Relaxed point defects in LiInTe2 (I-42d)

Each is one defect in a periodic cell, named by the atoms that it adds and removes. Nearby atoms may have rearranged, and its site needn't be the most stable one. Unless it was free, the lattice is the bulk crystal's, which may come from another functional.

One interstitial H atom (HIn12Li12Te24, charge +1), loosely relaxed in r2SCAN+rVV10:
49
Lattice="3.2203 -9.6608 -6.2997 3.2203 9.6608 -6.2997 9.6608 -3.2203 6.2997" pbc="T T T"
Li 6.457 -3.253 -9.488
Li 6.271 3.242 -9.453
In 9.838 -0.177 -9.327
Te 4.827 -4.74 -7.866
Te 8.031 -1.698 -7.877
Te 4.83 1.633 -7.86
In 6.63 -6.274 -6.437
Li 3.227 -3.152 -6.306
Li 9.693 -3.191 -6.289
In 6.474 0.014 -6.282
In 6.455 6.382 -6.321
Te 5.04 -8.045 -4.723
Te 14.514 -4.859 -4.674
Te 8.161 -4.787 -4.682
Te 4.8 -1.59 -4.72
Te 11.235 -1.585 -4.708
Te 8.164 1.609 -4.738
Te 4.801 4.798 -4.738
Li 3.219 0.007 -3.161
In 6.509 3.224 -3.184
Li 9.675 -6.466 -3.147
In 6.447 -3.191 -3.142
In 12.852 -3.229 -3.127
Li 9.671 -0.002 -3.125
In 12.858 3.262 -3.122
Li 9.691 6.433 -3.109
Te 4.828 -4.926 -1.652
Te 11.264 -11.253 -1.561
Te 8.06 -7.989 -1.554
Te 11.232 -4.876 -1.566
Te 8.041 -1.54 -1.554
Te 4.871 1.564 -1.62
Te 11.284 1.572 -1.561
Te 8.056 4.892 -1.561
Te 1.634 -1.531 -1.529
Li 6.44 -6.41 -0.008
In 9.651 -3.201 0.017
Li 6.449 0.032 0.009
Li 12.885 -0.009 -0.014
In 9.652 3.216 0.002
Li 12.665 6.363 -0.047
In 9.677 -9.611 0.06
H 1.748 0.412 0.356
Te 4.943 -1.675 1.53
Te 11.33 -7.956 1.579
Te 7.992 -4.812 1.589
Te 11.336 -1.603 1.576
Te 8.006 1.608 1.588
In 9.691 0.011 3.139

One interstitial H atom (HIn12Li12Te24, charge -1), relaxed in r2SCAN+rVV10:
49
Lattice="3.2203 -9.6608 -6.2997 3.2203 9.6608 -6.2997 9.6608 -3.2203 6.2997" pbc="T T T"
Li 6.377 -3.185 -9.303
Li 6.201 3.587 -9.094
Te 4.857 1.53 -7.876
Te 4.811 -4.846 -7.819
Te 8.097 -1.675 -7.845
H 5.046 4.721 -7.775
In 6.009 5.906 -6.705
Li 3.498 3.452 -6.491
Li 3.269 -9.603 -6.263
Li 3.242 -3.194 -6.318
Li 9.727 -3.249 -6.334
In 6.488 -0.053 -6.268
In 6.407 -6.512 -6.217
Te 8.149 -4.838 -4.771
Te 11.293 -1.616 -4.775
Te 14.589 -4.873 -4.746
Te 4.817 -1.644 -4.686
Te 8.075 1.648 -4.713
Te 4.686 -7.954 -4.567
Te 4.686 4.798 -4.454
In 6.438 -9.752 -3.291
Li 9.664 -6.487 -3.193
In 12.902 -3.275 -3.197
Li 9.723 0.028 -3.232
Li 3.245 0.05 -3.183
In 6.55 -3.212 -3.142
In 6.421 3.18 -3.035
Te 11.301 -11.39 -1.662
Te 8.07 -8.098 -1.659
Te 11.305 1.605 -1.661
Te 11.267 -4.904 -1.621
Te 1.61 -1.489 -1.608
Te 8.136 -1.486 -1.612
Te 8.128 4.869 -1.591
Te 5.111 -4.922 -1.529
Te 4.849 1.484 -1.458
In 9.741 -9.68 -0.086
Li 6.582 -6.552 0.021
In 9.73 -3.17 -0.038
In 9.695 3.179 -0.019
Li 6.4 -0.186 0.116
Te 4.594 -1.815 1.358
Te 11.443 -1.523 1.44
Te 11.297 -7.986 1.51
Te 8.002 -4.748 1.495
Te 8.039 1.554 1.556
Li 6.33 -3.131 2.99
In 9.661 -6.316 3.092
In 9.736 -0.058 3.102

One interstitial H atom (HIn12Li12Te24, atomic moments summing to 0.6 μB), loosely relaxed in r2SCAN+rVV10:
49
Lattice="3.2203 -9.6608 -6.2997 3.2203 9.6608 -6.2997 9.6608 -3.2203 6.2997" pbc="T T T"
Li 6.459 -3.179 -9.565
Li 6.309 3.174 -9.507
In 9.699 -0.284 -9.301
Te 4.749 -4.584 -8.021
Te 4.855 1.616 -7.851
Te 7.98 -1.86 -7.728
In 6.482 -6.216 -6.495
In 6.463 -0.042 -6.255
Li 3.237 3.211 -6.307
Li 3.201 -9.561 -6.233
Li 9.741 -3.253 -6.219
H 5.241 -9.119 -5.89
Te 14.533 -4.772 -4.754
Te 8.152 1.614 -4.763
Te 8.15 -4.817 -4.694
Te 4.76 -1.601 -4.682
Te 11.241 -1.586 -4.68
Te 4.813 4.813 -4.746
Te 5.092 -7.963 -4.62
In 6.47 -3.213 -3.167
In 6.484 3.197 -3.18
Li 9.632 -6.48 -3.121
In 12.863 -3.24 -3.115
Li 3.179 0.007 -3.145
Li 9.654 0.014 -3.137
Te 4.823 -4.951 -1.687
Te 8.039 -8.067 -1.563
Te 11.233 -4.883 -1.556
Te 8.033 -1.535 -1.557
Te 4.834 1.572 -1.637
Te 11.281 1.566 -1.557
Te 8.06 4.883 -1.583
Te 11.298 -11.276 -1.548
Te 1.614 -1.539 -1.502
Li 6.455 -6.429 -0.054
In 9.672 -9.628 0.043
Li 12.874 -6.389 0.01
In 3.281 -3.282 -0.034
In 9.643 -3.197 0.009
Li 6.398 0.03 -0.019
In 9.657 3.227 0.001
Te 4.964 -1.698 1.536
Te 7.958 1.628 1.546
Te 11.334 -7.992 1.591
Te 7.999 -4.837 1.578
Te 11.311 -1.585 1.576
In 9.642 0.05 3.124
In 9.662 -6.404 3.186
Li 6.493 -3.238 3.183
